Relaxed structures: Fm-3m RbCl(100) on P212121 KAs(001)

2 cells of RbCl(100) on 1 of KAs(001), with [010] along [100]; the film is strained by +1.2% and −2.3% in the plane and +0.4% along its normal. The learned potential PET-MAD placed the film on the substrate, for up to three pairs of terminations. DFT then relaxed up to 6 Å on each side of the interface, with the rest of the substrate held and the rest of the film rigid, and the same atoms of each slab alone.

The interface (16 As, 12 Cl, 16 K and 12 Rb atoms), relaxed in r2SCAN+rVV10:
56
Lattice="6.4013 0 0 0 6.6334 0 0 0 56" pbc="T T F"
K 4.195 2.47 7.582
As 1.051 2.151 8.662
K 5.985 5.923 9.057
As 2.663 0.422 9.506
As 5.836 2.9 10.376
K 2.613 4.042 10.891
As 4.288 1.169 11.254
K 1.107 0.986 12.414
K 5.315 4.332 13.261
As 2.109 4.491 14.423
K 3.821 0.719 14.777
As 0.594 6.214 15.36
As 3.795 3.736 16.115
K 0.62 2.598 16.698
As 5.31 5.459 17.052
K 2.114 5.618 18.215
K 4.287 2.302 19.036
As 1.091 2.142 20.199
K 5.781 5.914 20.552
As 2.607 0.419 21.136
As 5.807 2.897 21.89
K 2.58 4.036 22.474
As 4.292 1.174 22.828
K 1.087 1.015 23.991
K 5.272 4.092 24.919
As 2.129 4.288 26.067
K 3.803 0.621 26.27
As 0.549 6.075 26.798
As 3.745 3.606 27.858
K 0.428 2.468 28.409
As 5.375 5.396 28.571
K 2.312 6.004 29.452
Cl 0.473 1.874 31.643
Rb 3.655 2.208 31.741
Rb 6.395 5.226 32.048
Cl 3.227 5.458 32.233
Rb 0.373 1.95 35.139
Cl 3.576 2.049 35.143
Cl 0.239 5.268 35.272
Rb 3.445 5.355 35.358
Cl 0.311 1.979 38.527
Rb 3.511 1.979 38.527
Rb 0.311 5.296 38.527
Cl 3.511 5.296 38.527
Rb 0.311 1.979 41.816
Cl 3.511 1.979 41.816
Cl 0.311 5.296 41.816
Rb 3.511 5.296 41.816
Cl 0.318 1.985 45.117
Rb 3.52 1.987 45.105
Rb 0.32 5.304 45.105
Cl 3.519 5.302 45.117
Rb 0.312 1.984 48.369
Cl 3.512 1.984 48.372
Cl 0.311 5.301 48.372
Rb 3.512 5.301 48.369

The strained slab of Fm-3m RbCl(100) alone (12 Cl and 12 Rb atoms), relaxed in r2SCAN+rVV10:
24
Lattice="6.4013 0 0 0 6.6334 0 0 0 30.24" pbc="T T F"
Cl 0.286 1.958 6.923
Rb 3.48 1.976 6.929
Rb 0.285 5.271 6.927
Cl 3.483 5.291 6.916
Rb 0.298 1.953 10.187
Cl 3.492 1.972 10.173
Cl 0.289 5.271 10.182
Rb 3.49 5.293 10.177
Cl 0.289 1.956 13.479
Rb 3.49 1.956 13.479
Rb 0.289 5.273 13.479
Cl 3.49 5.273 13.479
Rb 0.289 1.956 16.769
Cl 3.49 1.956 16.769
Cl 0.289 5.273 16.769
Rb 3.49 5.273 16.769
Cl 0.296 1.962 20.069
Rb 3.498 1.964 20.058
Rb 0.298 5.281 20.058
Cl 3.497 5.279 20.069
Rb 0.29 1.961 23.321
Cl 3.49 1.961 23.324
Cl 0.29 5.278 23.324
Rb 3.491 5.277 23.321
